Relaxed crystal structures

ScTiC2 (I41/amd), relaxed in r2SCAN:
{"group": "I4_1/amd", "origin": 1, "cell": {"a": 4.495, "c": 8.974}, "sites": [["Ti", "4a", 0, 0, 0], ["Sc", "4b", 0, 0, 0.5], ["C", "8e", 0, 0, 0.2386]]}

TiTaB2 (Amm2), relaxed in r2SCAN:
{"group": "Amm2", "cell": {"a": 3.085, "b": 3.274, "c": 8.607}, "sites": [["Ti", "2a", 0, 0, 0.146], ["B", "2a", 0, 0, 0.4437], ["Ta", "2b", 0.5, 0, 0.855], ["B", "2b", 0.5, 0, 0.5608]]}

Ti7B4C5 (R-3m), relaxed in r2SCAN:
{"group": "R-3m", "cell": {"a": 3.052, "c": 56.763}, "sites": [["Ti", "3a", 0, 0, 0], ["Ti", "6c", 0, 0, 0.058], ["Ti", "6c", 0, 0, 0.4346], ["Ti", "6c", 0, 0, 0.1885], ["B", "6c", 0, 0, 0.3621], ["B", "6c", 0, 0, 0.3057], ["C", "6c", 0, 0, 0.2547], ["C", "6c", 0, 0, 0.1227], ["C", "3b", 0, 0, 0.5]]}

Ti5V3B8C4 (R-3m), relaxed in r2SCAN:
{"group": "R-3m", "cell": {"a": 3.003, "c": 67.587}, "sites": [["Ti", "3a", 0, 0, 0], ["Ti", "6c", 0, 0, 0.0478], ["Ti", "6c", 0, 0, 0.0965], ["V", "6c", 0, 0, 0.202], ["V", "3b", 0, 0, 0.5], ["B", "6c", 0, 0, 0.3572], ["B", "6c", 0, 0, 0.3094], ["B", "6c", 0, 0, 0.4046], ["B", "6c", 0, 0, 0.2615], ["C", "6c", 0, 0, 0.4478], ["C", "6c", 0, 0, 0.1493]]}

Ti5Nb3B8C4 (R-3m), relaxed in r2SCAN:
{"group": "R-3m", "cell": {"a": 3.076, "c": 69.712}, "sites": [["Ti", "3a", 0, 0, 0], ["Ti", "6c", 0, 0, 0.0459], ["Ti", "6c", 0, 0, 0.0926], ["Nb", "6c", 0, 0, 0.205], ["Nb", "3b", 0, 0, 0.5], ["B", "6c", 0, 0, 0.3562], ["B", "6c", 0, 0, 0.3104], ["B", "6c", 0, 0, 0.4017], ["B", "6c", 0, 0, 0.2644], ["C", "6c", 0, 0, 0.4432], ["C", "6c", 0, 0, 0.1476]]}

Ti2MoB4C (R-3m), relaxed in r2SCAN:
{"group": "R-3m", "cell": {"a": 3.032, "c": 53.868}, "sites": [["Ti", "3a", 0, 0, 0], ["Ti", "6c", 0, 0, 0.0601], ["Ti", "3b", 0, 0, 0.5], ["Mo", "6c", 0, 0, 0.1197], ["B", "6c", 0, 0, 0.3629], ["B", "6c", 0, 0, 0.3034], ["B", "6c", 0, 0, 0.4216], ["B", "6c", 0, 0, 0.2442], ["C", "6c", 0, 0, 0.19]]}

Ti2MoB4C (P-6m2), relaxed in r2SCAN:
{"group": "P-6m2", "cell": {"a": 3.032, "c": 35.907}, "sites": [["Mo", "1a", 0, 0, 0], ["Mo", "2g", 0, 0, 0.3583], ["Mo", "1f", "2/3", "1/3", 0.5], ["Ti", "2g", 0, 0, 0.0888], ["Ti", "2g", 0, 0, 0.1789], ["Ti", "2g", 0, 0, 0.269], ["Ti", "2h", "1/3", "2/3", 0.4292], ["B", "2h", "1/3", "2/3", 0.0458], ["B", "2i", "2/3", "1/3", 0.0458], ["B", "2h", "1/3", "2/3", 0.1342], ["B", "2i", "2/3", "1/3", 0.1343], ["B", "2h", "1/3", "2/3", 0.2234], ["B", "2i", "2/3", "1/3", 0.2238], ["B", "2h", "1/3", "2/3", 0.3113], ["B", "2i", "2/3", "1/3", 0.3127], ["C", "2i", "2/3", "1/3", 0.3939], ["C", "2g", 0, 0, 0.4639]]}

Ti2MoB4C (R3m), no spin, relaxed in r2SCAN:
{"group": "R3m", "cell": {"a": 3.018, "c": 81.61}, "sites": [["Mo", "3a", 0, 0, 0], ["Mo", "3a", 0, 0, 0.2369], ["Mo", "3a", 0, 0, 0.9659], ["Ti", "3a", 0, 0, 0.039], ["Ti", "3a", 0, 0, 0.0786], ["Ti", "3a", 0, 0, 0.1182], ["Ti", "3a", 0, 0, 0.1577], ["Ti", "3a", 0, 0, 0.1974], ["Ti", "3a", 0, 0, 0.6015], ["B", "3a", 0, 0, 0.3528], ["B", "3a", 0, 0, 0.6867], ["B", "3a", 0, 0, 0.3922], ["B", "3a", 0, 0, 0.7257], ["B", "3a", 0, 0, 0.4317], ["B", "3a", 0, 0, 0.7651], ["B", "3a", 0, 0, 0.4712], ["B", "3a", 0, 0, 0.8046], ["B", "3a", 0, 0, 0.5106], ["B", "3a", 0, 0, 0.8442], ["B", "3a", 0, 0, 0.5494], ["B", "3a", 0, 0, 0.8834], ["C", "3a", 0, 0, 0.9192], ["C", "3a", 0, 0, 0.2835], ["C", "3a", 0, 0, 0.3164]]}

Ti2MoB4C (R3m), relaxed in r2SCAN:
{"group": "R3m", "cell": {"a": 3.018, "c": 81.606}, "sites": [["Mo", "3a", 0, 0, 0], ["Mo", "3a", 0, 0, 0.2369], ["Mo", "3a", 0, 0, 0.9659], ["Ti", "3a", 0, 0, 0.039], ["Ti", "3a", 0, 0, 0.0786], ["Ti", "3a", 0, 0, 0.1182], ["Ti", "3a", 0, 0, 0.1577], ["Ti", "3a", 0, 0, 0.1974], ["Ti", "3a", 0, 0, 0.6015], ["B", "3a", 0, 0, 0.3528], ["B", "3a", 0, 0, 0.6867], ["B", "3a", 0, 0, 0.3922], ["B", "3a", 0, 0, 0.7257], ["B", "3a", 0, 0, 0.4317], ["B", "3a", 0, 0, 0.7651], ["B", "3a", 0, 0, 0.4712], ["B", "3a", 0, 0, 0.8046], ["B", "3a", 0, 0, 0.5106], ["B", "3a", 0, 0, 0.8442], ["B", "3a", 0, 0, 0.5494], ["B", "3a", 0, 0, 0.8834], ["C", "3a", 0, 0, 0.9192], ["C", "3a", 0, 0, 0.2835], ["C", "3a", 0, 0, 0.3164]]}

Ti5Nb3B8C4 (R-3m), no spin, relaxed in r2SCAN:
{"group": "R-3m", "cell": {"a": 3.067, "c": 69.881}, "sites": [["Ti", "3a", 0, 0, 0], ["Ti", "6c", 0, 0, 0.0459], ["Nb", "6c", 0, 0, 0.0928], ["Ti", "6c", 0, 0, 0.2036], ["Nb", "3b", 0, 0, 0.5], ["B", "6c", 0, 0, 0.3563], ["B", "6c", 0, 0, 0.3106], ["B", "6c", 0, 0, 0.4016], ["B", "6c", 0, 0, 0.2649], ["C", "6c", 0, 0, 0.4452], ["C", "6c", 0, 0, 0.1477]]}

Ti5Nb3B8C4 (R3m), no spin, relaxed in r2SCAN:
{"group": "R3m", "cell": {"a": 3.068, "c": 69.853}, "sites": [["Ti", "3a", 0, 0, 0], ["Ti", "3a", 0, 0, 0.0459], ["Ti", "3a", 0, 0, 0.9541], ["Ti", "3a", 0, 0, 0.5012], ["Ti", "3a", 0, 0, 0.2036], ["Nb", "3a", 0, 0, 0.0929], ["Nb", "3a", 0, 0, 0.9072], ["Nb", "3a", 0, 0, 0.7978], ["B", "3a", 0, 0, 0.3563], ["B", "3a", 0, 0, 0.6437], ["B", "3a", 0, 0, 0.3105], ["B", "3a", 0, 0, 0.6894], ["B", "3a", 0, 0, 0.4016], ["B", "3a", 0, 0, 0.5984], ["B", "3a", 0, 0, 0.2649], ["B", "3a", 0, 0, 0.735], ["C", "3a", 0, 0, 0.4453], ["C", "3a", 0, 0, 0.1497], ["C", "3a", 0, 0, 0.8524], ["C", "3a", 0, 0, 0.5548]]}

CrB (Cmcm), relaxed in r2SCAN:
{"group": "Cmcm", "cell": {"a": 2.907, "b": 7.816, "c": 2.913}, "sites": [["Cr", "4c", 0, 0.1454, 0.25], ["B", "4c", 0, 0.4351, 0.25]]}

Ti7Nb3MoB12C5 (R3m), relaxed in r2SCAN:
{"group": "R3m", "cell": {"a": 3.061, "c": 96.664}, "sites": [["Ti", "3a", 0, 0, 0], ["Ti", "3a", 0, 0, 0.0332], ["Ti", "3a", 0, 0, 0.0665], ["Ti", "3a", 0, 0, 0.9668], ["Ti", "3a", 0, 0, 0.9336], ["Ti", "3a", 0, 0, 0.4591], ["Ti", "3a", 0, 0, 0.1787], ["Mo", "3a", 0, 0, 0.0996], ["Nb", "3a", 0, 0, 0.8191], ["Nb", "3a", 0, 0, 0.5386], ["Nb", "3a", 0, 0, 0.8996], ["B", "3a", 0, 0, 0.3499], ["B", "3a", 0, 0, 0.3829], ["B", "3a", 0, 0, 0.4154], ["B", "3a", 0, 0, 0.3167], ["B", "3a", 0, 0, 0.2836], ["B", "3a", 0, 0, 0.2508], ["B", "3a", 0, 0, 0.6832], ["B", "3a", 0, 0, 0.7164], ["B", "3a", 0, 0, 0.7492], ["B", "3a", 0, 0, 0.6501], ["B", "3a", 0, 0, 0.617], ["B", "3a", 0, 0, 0.5841], ["C", "3a", 0, 0, 0.7792], ["C", "3a", 0, 0, 0.1384], ["C", "3a", 0, 0, 0.4993], ["C", "3a", 0, 0, 0.8586], ["C", "3a", 0, 0, 0.2192]]}
